Relaxed surfaces of YRh2 (P63/mmc)

Miller indices refer to the conventional cell with roughly a = 5.3 Å, c = 17.3 Å. A slab's termination, or an adsorbate's site, needn't be the most stable one. Unless it was free, the lattice is the bulk crystal's, which may come from another functional.

A (10-10) slab (32 Rh and 16 Y atoms), relaxed in RPBE:
48
Lattice="5.3697 0 0 0 17.6102 0 0 0 24.6005" pbc="T T F"
Rh 2.685 8.652 7.721
Y 0 7.404 7.877
Y 0 1.647 7.978
Rh 1.274 4.405 8.678
Rh 4.095 4.405 8.678
Y 2.685 11.258 9.05
Rh 0 13.184 9.062
Y 2.685 14.94 9.161
Rh 2.685 6.572 9.336
Rh 2.685 2.249 9.352
Rh 1.359 0.048 9.951
Rh 4.01 0.048 9.951
Rh 1.347 8.76 10.097
Rh 4.022 8.76 10.097
Rh 0 15.427 10.623
Rh 0 10.989 10.682
Y 0 2.82 10.937
Y 0 6.057 10.895
Rh 2.685 4.416 10.957
Rh 1.348 13.211 11.358
Rh 4.022 13.211 11.358
Rh 0 0.014 12.223
Y 2.685 16 12.221
Y 2.685 1.629 12.347
Y 2.685 10.435 12.254
Y 2.685 7.195 12.38
Rh 0 8.819 12.377
Rh 1.348 4.406 13.242
Rh 4.022 4.406 13.242
Rh 2.685 13.221 13.644
Y 0 11.625 13.663
Y 0 14.862 13.705
Rh 0 2.184 13.918
Rh 0 6.621 13.977
Rh 1.347 17.565 14.504
Rh 4.022 17.565 14.504
Rh 1.359 8.853 14.65
Rh 4.01 8.853 14.65
Rh 2.685 11.054 15.249
Rh 2.685 15.377 15.264
Y 2.685 6.135 15.44
Rh 0 4.379 15.539
Y 2.685 2.453 15.551
Rh 1.274 13.21 15.922
Rh 4.095 13.21 15.922
Y 0 10.452 16.623
Y 0 16.209 16.724
Rh 2.685 17.458 16.88

A (10-10) slab with N added as an adsorbate (1 N, 32 Rh and 16 Y atoms), relaxed in RPBE with the first 29 atoms held:
49
Lattice="5.3697 0 0 0 17.6102 0 0 0 24.6005" pbc="T T F"
Rh 2.685 8.652 6.471
Y 0 7.404 6.627
Y 0 1.647 6.728
Rh 1.274 4.405 7.428
Rh 4.095 4.405 7.428
Y 2.685 11.258 7.8
Rh 0 13.184 7.812
Y 2.685 14.94 7.911
Rh 2.685 2.249 8.102
Rh 2.685 6.572 8.086
Rh 1.359 0.048 8.701
Rh 4.01 0.048 8.701
Rh 1.347 8.76 8.847
Rh 4.022 8.76 8.847
Rh 0 10.989 9.432
Rh 0 15.427 9.373
Y 0 6.057 9.645
Y 0 2.82 9.687
Rh 2.685 4.416 9.707
Rh 1.348 13.211 10.108
Rh 4.022 13.211 10.108
Rh 0 0.014 10.973
Y 2.685 10.435 11.004
Y 2.685 16 10.971
Y 2.685 1.629 11.097
Y 2.685 7.195 11.13
Rh 0 8.819 11.127
Rh 1.348 4.406 11.992
Rh 4.022 4.406 11.992
Y 5.367 11.625 12.415
Rh 2.683 13.215 12.389
Y 5.368 14.878 12.452
Rh 5.357 2.186 12.671
Rh 5.364 6.623 12.73
Rh 1.369 17.594 13.263
Rh 4.033 17.566 13.264
Rh 1.386 8.844 13.385
Rh 4.033 8.868 13.398
Rh 2.688 11.051 14.003
Rh 2.683 15.369 13.991
Rh 0.098 4.357 14.29
Y 2.732 6.043 14.329
Y 2.733 2.598 14.425
Rh 1.276 13.208 14.67
Rh 4.088 13.214 14.668
N 1.668 4.366 15.33
Y 0.027 10.435 15.363
Y 0.001 16.18 15.473
Rh 2.682 17.383 15.628

A (10-10) slab with N added as an adsorbate (1 N, 32 Rh and 16 Y atoms), relaxed in RPBE with the first 29 atoms held:
49
Lattice="5.3697 0 0 0 17.6102 0 0 0 24.6005" pbc="T T F"
Rh 2.685 8.652 6.471
Y 0 7.404 6.627
Y 0 1.647 6.728
Rh 1.274 4.405 7.428
Rh 4.095 4.405 7.428
Y 2.685 11.258 7.8
Rh 0 13.184 7.812
Y 2.685 14.94 7.911
Rh 2.685 2.249 8.102
Rh 2.685 6.572 8.086
Rh 1.359 0.048 8.701
Rh 4.01 0.048 8.701
Rh 1.347 8.76 8.847
Rh 4.022 8.76 8.847
Rh 0 10.989 9.432
Rh 0 15.427 9.373
Y 0 6.057 9.645
Y 0 2.82 9.687
Rh 2.685 4.416 9.707
Rh 1.348 13.211 10.108
Rh 4.022 13.211 10.108
Rh 0 0.014 10.973
Y 2.685 10.435 11.004
Y 2.685 16 10.971
Y 2.685 1.629 11.097
Y 2.685 7.195 11.13
Rh 0 8.819 11.127
Rh 1.348 4.406 11.992
Rh 4.022 4.406 11.992
Rh 2.685 13.208 12.384
Y 0 11.591 12.452
Y 0 14.852 12.503
Rh 0 2.191 12.673
Rh 5.369 6.62 12.714
Rh 1.353 17.579 13.241
Rh 4.016 17.58 13.241
Rh 1.366 8.84 13.394
Rh 4.007 8.843 13.396
Rh 2.684 11.033 13.965
Rh 2.686 15.403 14.067
Y 2.684 6.156 14.193
Y 2.685 2.478 14.301
Rh 0.001 4.391 14.288
Rh 1.36 13.21 14.774
Rh 4.008 13.208 14.775
Y 0.004 10.393 15.494
Y 0.001 16.322 15.477
Rh 2.685 17.507 15.637
N 0 12.579 15.937

A (0001) slab (32 Rh and 16 Y atoms), relaxed in RPBE with the first 30 atoms held:
48
Lattice="5.3697 0 0 0 9.3005 0 0 0 32.9102" pbc="T T F"
Y 0 0 12.008
Y 2.685 4.65 12.008
Rh 2.685 1.55 12.604
Rh 0 6.2 12.604
Y 0 3.1 13.138
Y 2.685 7.75 13.138
Rh 1.323 0.764 14.796
Rh 4.047 0.764 14.796
Rh 2.685 3.123 14.796
Rh 1.362 5.414 14.796
Rh 4.008 5.414 14.796
Rh 0 7.773 14.796
Y 0 3.1 16.455
Y 2.685 7.75 16.455
Rh 2.685 1.55 16.989
Rh 0 6.2 16.989
Y 0 0 17.585
Y 2.685 4.65 17.585
Rh 2.685 0 19.199
Rh 1.342 2.325 19.199
Rh 4.027 2.325 19.199
Rh 0 4.65 19.199
Rh 1.342 6.975 19.199
Rh 4.027 6.975 19.199
Y 0 0 20.813
Y 2.685 4.65 20.813
Rh 0 3.1 21.409
Rh 2.685 7.75 21.409
Y 2.685 1.55 21.943
Y 0 6.2 21.943
Y 0 6.239 7.934
Rh 0 3.395 8.172
Rh 2.685 7.522 8.212
Y 2.685 4.25 8.7
Y 0 0.339 8.753
Rh 1.358 6.997 10.444
Rh 4.011 6.997 10.444
Rh 2.685 9.292 10.354
Rh 1.329 2.321 10.458
Rh 4.041 2.321 10.458
Rh 0 4.641 10.486
Rh 2.685 6.151 23.449
Rh 1.365 3.84 23.525
Rh 4.004 3.84 23.525
Rh 1.334 8.593 23.507
Rh 4.036 8.593 23.507
Rh 0 1.551 23.609
Y 2.685 1.583 25.012

A (0001) slab (32 Rh and 16 Y atoms), relaxed in RPBE with the first 39 atoms held:
48
Lattice="5.3697 0 0 0 9.3005 0 0 0 32.9102" pbc="T T F"
Y 0 6.239 6.684
Rh 0 3.395 6.922
Rh 2.685 7.522 6.962
Y 0 0.339 7.503
Y 2.685 4.25 7.45
Rh 2.685 9.292 9.104
Rh 1.329 2.321 9.208
Rh 4.041 2.321 9.208
Rh 0 4.641 9.236
Rh 1.358 6.997 9.194
Rh 4.011 6.997 9.194
Y 0 0 10.758
Y 2.685 4.65 10.758
Rh 2.685 1.55 11.354
Rh 0 6.2 11.354
Y 0 3.1 11.888
Y 2.685 7.75 11.888
Rh 1.323 0.764 13.546
Rh 4.047 0.764 13.546
Rh 2.685 3.123 13.546
Rh 1.362 5.414 13.546
Rh 4.008 5.414 13.546
Rh 0 7.773 13.546
Y 0 3.1 15.205
Y 2.685 7.75 15.205
Rh 2.685 1.55 15.739
Rh 0 6.2 15.739
Y 0 0 16.335
Y 2.685 4.65 16.335
Rh 2.685 0 17.949
Rh 1.342 2.325 17.949
Rh 4.027 2.325 17.949
Rh 0 4.65 17.949
Rh 1.342 6.975 17.949
Rh 4.027 6.975 17.949
Y 0 0 19.563
Y 2.685 4.65 19.563
Rh 0 3.1 20.159
Rh 2.685 7.75 20.159
Y 2.685 1.557 20.579
Y 0 6.204 21.068
Rh 0 1.565 22.336
Rh 1.381 3.824 22.273
Rh 3.989 3.824 22.273
Rh 2.685 6.187 22.265
Rh 1.346 8.63 22.263
Rh 4.023 8.63 22.263
Y 2.685 1.575 23.72

A (0001) slab with N added as an adsorbate (1 N, 32 Rh and 16 Y atoms), relaxed in RPBE with the first 37 atoms held:
49
Lattice="5.3697 0 0 0 9.3005 0 0 0 32.9102" pbc="T T F"
Y 2.685 1.583 6.648
Rh 0 1.551 8.051
Rh 1.365 3.84 8.135
Rh 4.004 3.84 8.135
Rh 2.685 6.151 8.212
Rh 1.334 8.593 8.154
Rh 4.036 8.593 8.154
Y 2.685 1.55 9.717
Y 0 6.2 9.717
Rh 0 3.1 10.251
Rh 2.685 7.75 10.251
Y 0 0 10.847
Y 2.685 4.65 10.847
Rh 2.685 0 12.461
Rh 1.342 2.325 12.461
Rh 4.027 2.325 12.461
Rh 0 4.65 12.461
Rh 1.342 6.975 12.461
Rh 4.027 6.975 12.461
Y 0 0 14.075
Y 2.685 4.65 14.075
Rh 2.685 1.55 14.671
Rh 0 6.2 14.671
Y 0 3.1 15.205
Y 2.685 7.75 15.205
Rh 1.323 0.764 16.864
Rh 4.047 0.764 16.864
Rh 2.685 3.123 16.864
Rh 1.362 5.414 16.864
Rh 4.008 5.414 16.864
Rh 0 7.773 16.864
Y 0 3.1 18.522
Y 2.685 7.75 18.522
Rh 2.685 1.55 19.056
Rh 0 6.2 19.056
Y 0 0 19.652
Y 2.685 4.65 19.652
Rh 1.278 2.293 21.19
Rh 3.99 2.354 21.2
Rh 5.344 4.641 21.184
Rh 1.364 6.944 21.203
Rh 4.019 6.961 21.236
Rh 2.699 9.29 21.244
Y 2.574 4.28 22.91
Y 5.306 0.334 23.113
Rh 2.623 7.794 23.388
Rh 5.272 3.383 23.487
Y 5.203 6.356 23.839
N 1.044 8.127 24.351

A (0001) slab with N added as an adsorbate (1 N, 32 Rh and 16 Y atoms), relaxed in RPBE with the first 37 atoms held:
49
Lattice="5.3697 0 0 0 9.3005 0 0 0 32.9102" pbc="T T F"
Y 2.685 1.583 6.648
Rh 0 1.551 8.051
Rh 1.365 3.84 8.135
Rh 4.004 3.84 8.135
Rh 2.685 6.151 8.212
Rh 1.334 8.593 8.154
Rh 4.036 8.593 8.154
Y 2.685 1.55 9.717
Y 0 6.2 9.717
Rh 0 3.1 10.251
Rh 2.685 7.75 10.251
Y 0 0 10.847
Y 2.685 4.65 10.847
Rh 2.685 0 12.461
Rh 1.342 2.325 12.461
Rh 4.027 2.325 12.461
Rh 0 4.65 12.461
Rh 1.342 6.975 12.461
Rh 4.027 6.975 12.461
Y 0 0 14.075
Y 2.685 4.65 14.075
Rh 2.685 1.55 14.671
Rh 0 6.2 14.671
Y 0 3.1 15.205
Y 2.685 7.75 15.205
Rh 1.323 0.764 16.864
Rh 4.047 0.764 16.864
Rh 2.685 3.123 16.864
Rh 1.362 5.414 16.864
Rh 4.008 5.414 16.864
Rh 0 7.773 16.864
Y 0 3.1 18.522
Y 2.685 7.75 18.522
Rh 2.685 1.55 19.056
Rh 0 6.2 19.056
Y 0 0 19.652
Y 2.685 4.65 19.652
Rh 1.316 2.284 21.164
Rh 4.053 2.284 21.164
Rh 0 4.618 21.217
Rh 1.344 7.006 21.223
Rh 4.025 7.006 21.223
Rh 2.685 9.291 21.241
Y 0 0.171 22.906
Y 2.685 4.016 23.142
Rh 2.685 7.611 23.424
Rh 0 3.154 23.455
Y 0 5.987 23.802
N 2.685 5.935 24.272

A (11-24) slab (64 Rh and 32 Y atoms), relaxed in RPBE with the first 66 atoms held:
96
Lattice="9.3005 0 0 0 20.6265 0 0 0 24.4689" pbc="T T F"
Rh 0 6.113 6.663
Rh 7.809 11.315 6.673
Y 4.507 7.248 7.185
Y 4.772 17.723 7.224
Y 6.133 2.369 7.315
Y 3.22 12.581 7.289
Rh 3.721 0.157 7.616
Rh 8.585 0.361 7.581
Rh 2.34 5.376 7.628
Rh 7.043 5.451 7.606
Rh 0.77 10.606 7.598
Rh 2.187 15.871 7.59
Rh 3.175 2.713 7.67
Y 0.128 3.329 7.746
Rh 1.609 7.934 7.683
Y 7.862 8.51 7.734
Rh 5.471 10.572 7.667
Rh 6.143 13.11 7.657
Rh 6.978 15.779 7.662
Rh 7.756 18.254 7.684
Y 9.175 13.655 7.771
Y 1.484 18.807 7.78
Rh 4.674 4.698 8.649
Rh 3.154 9.869 8.612
Rh 4.603 15.072 8.64
Rh 6.151 20.198 8.625
Y 0 6.1 9.533
Y 0 16.413 9.533
Y 1.55 0.981 9.556
Y 7.75 11.294 9.556
Rh 7.75 1.437 9.834
Rh 2.325 4.023 9.838
Rh 6.975 4.023 9.838
Rh 6.2 6.609 9.843
Rh 5.414 9.19 9.822
Rh 1.55 11.75 9.834
Rh 2.325 14.336 9.838
Rh 6.975 14.336 9.838
Rh 3.1 16.922 9.843
Rh 3.886 19.503 9.822
Rh 0.764 9.169 9.855
Rh 8.537 19.483 9.855
Y 4.65 1.946 10.144
Y 3.1 7.064 10.121
Y 4.65 12.259 10.144
Y 6.2 17.378 10.121
Rh 0 3.324 10.984
Rh 7.773 8.48 10.984
Rh 0 13.637 10.984
Rh 1.528 18.794 10.984
Y 4.65 4.702 11.825
Y 3.1 9.897 11.848
Y 4.65 15.015 11.825
Y 6.2 20.21 11.848
Rh 3.1 0.039 12.126
Rh 2.325 2.625 12.131
Rh 6.975 2.625 12.131
Rh 1.55 5.211 12.135
Rh 0.764 7.792 12.114
Rh 5.414 7.771 12.147
Rh 6.2 10.352 12.126
Rh 2.325 12.938 12.131
Rh 6.975 12.938 12.131
Rh 7.75 15.524 12.135
Rh 3.886 18.085 12.147
Rh 8.537 18.105 12.114
Y 9.288 0.574 12.415
Y 7.751 5.675 12.387
Y 0.003 10.889 12.43
Y 1.52 15.986 12.413
Rh 4.624 1.929 13.293
Rh 3.16 7.046 13.338
Rh 4.698 12.243 13.368
Rh 6.166 17.464 13.387
Y 9.214 3.351 14.174
Y 7.839 8.47 14.188
Y 1.452 18.784 14.195
Rh 6.977 1.235 14.338
Rh 6.15 3.921 14.305
Rh 5.561 6.453 14.338
Rh 1.608 8.992 14.284
Rh 2.343 11.534 14.318
Y 0.148 13.614 14.261
Rh 3.154 14.192 14.3
Rh 3.842 16.725 14.303
Rh 7.755 19.387 14.274
Rh 2.169 1.158 14.377
Rh 0.727 6.24 14.393
Rh 7.046 11.477 14.358
Rh 8.54 16.678 14.375
Y 3.189 4.306 14.651
Y 6.098 14.689 14.686
Y 4.755 19.961 14.74
Y 4.508 9.638 14.782
Rh 0.005 10.8 15.309
Rh 1.515 16.019 15.309

A (11-24) slab with N added as an adsorbate (1 N, 64 Rh and 32 Y atoms), relaxed in RPBE with the first 66 atoms held:
97
Lattice="9.3005 0 0 0 20.6265 0 0 0 24.4689" pbc="T T F"
Rh 0 6.113 6.663
Rh 7.809 11.315 6.673
Y 4.507 7.248 7.185
Y 4.772 17.723 7.224
Y 6.133 2.369 7.315
Y 3.22 12.581 7.289
Rh 3.721 0.157 7.616
Rh 8.585 0.361 7.581
Rh 2.34 5.376 7.628
Rh 7.043 5.451 7.606
Rh 0.77 10.606 7.598
Rh 2.187 15.871 7.59
Rh 3.175 2.713 7.67
Y 0.128 3.329 7.746
Rh 1.609 7.934 7.683
Y 7.862 8.51 7.734
Rh 5.471 10.572 7.667
Rh 6.143 13.11 7.657
Rh 6.978 15.779 7.662
Rh 7.756 18.254 7.684
Y 9.175 13.655 7.771
Y 1.484 18.807 7.78
Rh 4.674 4.698 8.649
Rh 3.154 9.869 8.612
Rh 4.603 15.072 8.64
Rh 6.151 20.198 8.625
Y 0 6.1 9.533
Y 0 16.413 9.533
Y 1.55 0.981 9.556
Y 7.75 11.294 9.556
Rh 7.75 1.437 9.834
Rh 2.325 4.023 9.838
Rh 6.975 4.023 9.838
Rh 6.2 6.609 9.843
Rh 5.414 9.19 9.822
Rh 1.55 11.75 9.834
Rh 2.325 14.336 9.838
Rh 6.975 14.336 9.838
Rh 3.1 16.922 9.843
Rh 3.886 19.503 9.822
Rh 0.764 9.169 9.855
Rh 8.537 19.483 9.855
Y 4.65 1.946 10.144
Y 3.1 7.064 10.121
Y 4.65 12.259 10.144
Y 6.2 17.378 10.121
Rh 0 3.324 10.984
Rh 7.773 8.48 10.984
Rh 0 13.637 10.984
Rh 1.528 18.794 10.984
Y 4.65 4.702 11.825
Y 3.1 9.897 11.848
Y 4.65 15.015 11.825
Y 6.2 20.21 11.848
Rh 3.1 0.039 12.126
Rh 2.325 2.625 12.131
Rh 6.975 2.625 12.131
Rh 1.55 5.211 12.135
Rh 0.764 7.792 12.114
Rh 5.414 7.771 12.147
Rh 6.2 10.352 12.126
Rh 2.325 12.938 12.131
Rh 6.975 12.938 12.131
Rh 7.75 15.524 12.135
Rh 3.886 18.085 12.147
Rh 8.537 18.105 12.114
Y 7.77 5.637 12.403
Y 0 10.885 12.433
Y 1.517 15.992 12.419
Y 0.003 0.663 12.461
Rh 4.647 1.909 13.264
Rh 3.156 7.087 13.339
Rh 4.696 12.25 13.362
Rh 6.161 17.439 13.377
Y 7.819 8.455 14.183
Y 1.456 18.821 14.183
Rh 6.951 1.225 14.339
Rh 6.127 3.918 14.29
Rh 5.549 6.445 14.327
Rh 1.595 9.026 14.275
Rh 2.342 11.552 14.327
Y 0.14 13.617 14.256
Rh 3.149 14.197 14.302
Rh 3.829 16.728 14.298
Rh 7.733 19.387 14.257
Rh 2.283 1.192 14.441
Rh 0.689 6.36 14.364
Rh 7.046 11.477 14.357
Rh 8.543 16.686 14.376
Y 9.141 3.434 14.492
Y 6.093 14.696 14.686
Y 4.721 19.95 14.743
Y 3.117 4.238 14.752
Y 4.498 9.663 14.786
Rh 0 10.813 15.322
Rh 1.512 16.025 15.312
N 1.673 2.715 15.422

A (11-24) slab with N added as an adsorbate (1 N, 64 Rh and 32 Y atoms), relaxed in RPBE with the first 66 atoms held:
97
Lattice="9.3005 0 0 0 20.6265 0 0 0 24.4689" pbc="T T F"
Rh 0.003 10.793 6.658
Rh 1.517 16.01 6.661
Y 4.507 9.633 7.188
Y 4.758 19.957 7.229
Y 3.192 4.305 7.317
Y 6.097 14.677 7.285
Rh 2.172 1.155 7.589
Rh 6.978 1.231 7.634
Rh 0.727 6.243 7.577
Rh 5.562 6.452 7.628
Rh 7.045 11.473 7.611
Rh 8.546 16.674 7.599
Rh 6.153 3.916 7.66
Rh 1.608 8.987 7.682
Rh 2.339 11.531 7.654
Y 0.141 13.609 7.73
Rh 3.158 14.185 7.669
Rh 3.846 16.72 7.665
Rh 7.757 19.381 7.689
Y 9.22 3.335 7.796
Y 7.839 8.46 7.765
Y 1.457 18.765 7.758
Rh 3.161 7.044 8.633
Rh 4.695 12.236 8.606
Rh 6.168 17.46 8.583
Rh 4.624 1.93 8.675
Y 0 0.548 9.533
Y 0 10.861 9.533
Y 7.75 5.667 9.556
Y 1.55 15.98 9.556
Rh 3.1 0.039 9.843
Rh 2.325 2.625 9.838
Rh 6.975 2.625 9.838
Rh 1.55 5.211 9.834
Rh 5.414 7.771 9.822
Rh 6.2 10.352 9.843
Rh 2.325 12.938 9.838
Rh 6.975 12.938 9.838
Rh 7.75 15.524 9.834
Rh 3.886 18.085 9.822
Rh 0.764 7.792 9.855
Rh 8.537 18.105 9.855
Y 4.65 4.702 10.144
Y 3.1 9.897 10.121
Y 4.65 15.015 10.144
Y 6.2 20.21 10.121
Rh 0 3.324 10.984
Rh 7.773 8.48 10.984
Rh 0 13.637 10.984
Rh 1.528 18.794 10.984
Y 4.65 1.946 11.825
Y 3.1 7.064 11.848
Y 4.65 12.259 11.825
Y 6.2 17.378 11.848
Rh 7.75 1.437 12.135
Rh 2.325 4.023 12.131
Rh 6.975 4.023 12.131
Rh 6.2 6.609 12.126
Rh 0.764 9.169 12.114
Rh 5.414 9.19 12.147
Rh 1.55 11.75 12.135
Rh 2.325 14.336 12.131
Rh 6.975 14.336 12.131
Rh 3.1 16.922 12.126
Rh 3.886 19.503 12.147
Rh 8.537 19.483 12.114
Y 1.534 0.96 12.403
Y 9.3 6.062 12.432
Y 7.793 11.333 12.443
Y 0.001 16.322 12.449
Rh 4.673 4.69 13.317
Rh 4.647 15.071 13.294
Rh 6.147 20.22 13.333
Rh 3.138 9.846 13.386
Y 0.141 3.305 14.242
Y 7.831 8.489 14.208
Y 1.494 18.752 14.164
Rh 3.715 0.156 14.345
Rh 3.169 2.701 14.294
Rh 2.339 5.361 14.35
Rh 1.585 7.905 14.28
Rh 5.45 10.54 14.292
Rh 6.136 13.071 14.296
Rh 6.967 15.775 14.308
Rh 7.731 18.242 14.263
Rh 8.578 0.362 14.392
Rh 7.041 5.443 14.364
Rh 0.722 10.551 14.355
Rh 2.33 15.796 14.446
Y 9.133 13.643 14.532
Y 6.138 2.368 14.652
Y 4.49 7.224 14.796
Y 3.137 12.702 14.779
Y 4.746 17.708 14.756
Rh 9.297 6.089 15.315
Rh 7.752 11.207 15.352
N 1.736 14.29 15.432

A (11-24) slab with N added as an adsorbate (1 N, 64 Rh and 32 Y atoms), relaxed in RPBE with the first 66 atoms held:
97
Lattice="9.3005 0 0 0 20.6265 0 0 0 24.4689" pbc="T T F"
Rh 0 6.113 6.663
Rh 7.809 11.315 6.673
Y 4.507 7.248 7.185
Y 4.772 17.723 7.224
Y 6.133 2.369 7.315
Y 3.22 12.581 7.289
Rh 3.721 0.157 7.616
Rh 8.585 0.361 7.581
Rh 2.34 5.376 7.628
Rh 7.043 5.451 7.606
Rh 0.77 10.606 7.598
Rh 2.187 15.871 7.59
Rh 3.175 2.713 7.67
Y 0.128 3.329 7.746
Rh 1.609 7.934 7.683
Y 7.862 8.51 7.734
Rh 5.471 10.572 7.667
Rh 6.143 13.11 7.657
Rh 6.978 15.779 7.662
Rh 7.756 18.254 7.684
Y 9.175 13.655 7.771
Y 1.484 18.807 7.78
Rh 4.674 4.698 8.649
Rh 3.154 9.869 8.612
Rh 4.603 15.072 8.64
Rh 6.151 20.198 8.625
Y 0 6.1 9.533
Y 0 16.413 9.533
Y 1.55 0.981 9.556
Y 7.75 11.294 9.556
Rh 7.75 1.437 9.834
Rh 2.325 4.023 9.838
Rh 6.975 4.023 9.838
Rh 6.2 6.609 9.843
Rh 5.414 9.19 9.822
Rh 1.55 11.75 9.834
Rh 2.325 14.336 9.838
Rh 6.975 14.336 9.838
Rh 3.1 16.922 9.843
Rh 3.886 19.503 9.822
Rh 0.764 9.169 9.855
Rh 8.537 19.483 9.855
Y 4.65 1.946 10.144
Y 3.1 7.064 10.121
Y 4.65 12.259 10.144
Y 6.2 17.378 10.121
Rh 0 3.324 10.984
Rh 7.773 8.48 10.984
Rh 0 13.637 10.984
Rh 1.528 18.794 10.984
Y 4.65 4.702 11.825
Y 3.1 9.897 11.848
Y 4.65 15.015 11.825
Y 6.2 20.21 11.848
Rh 3.1 0.039 12.126
Rh 2.325 2.625 12.131
Rh 6.975 2.625 12.131
Rh 1.55 5.211 12.135
Rh 0.764 7.792 12.114
Rh 5.414 7.771 12.147
Rh 6.2 10.352 12.126
Rh 2.325 12.938 12.131
Rh 6.975 12.938 12.131
Rh 7.75 15.524 12.135
Rh 3.886 18.085 12.147
Rh 8.537 18.105 12.114
Y 0.033 0.549 12.45
Y 7.753 5.668 12.392
Y -0.001 10.877 12.43
Y 1.516 16.021 12.435
Rh 4.647 1.952 13.276
Rh 3.158 7.05 13.331
Rh 4.7 12.228 13.365
Rh 6.166 17.44 13.37
Y 9.24 3.34 14.178
Y 7.837 8.457 14.194
Y 0.14 13.607 14.241
Rh 6.992 1.225 14.316
Rh 6.165 3.912 14.311
Rh 5.55 6.432 14.326
Rh 1.598 8.975 14.289
Rh 2.337 11.507 14.313
Rh 3.149 14.129 14.312
Rh 3.844 16.63 14.256
Rh 7.759 19.376 14.259
Rh 2.266 1.257 14.435
Rh 0.719 6.253 14.388
Rh 7.047 11.465 14.356
Rh 8.531 16.639 14.388
Y 1.453 18.759 14.446
Y 3.191 4.247 14.656
Y 6.113 14.693 14.685
Y 4.503 9.625 14.781
Y 4.698 19.88 14.86
Rh 0.001 10.782 15.314
Rh 1.515 15.929 15.334
N 2.644 20.325 15.459
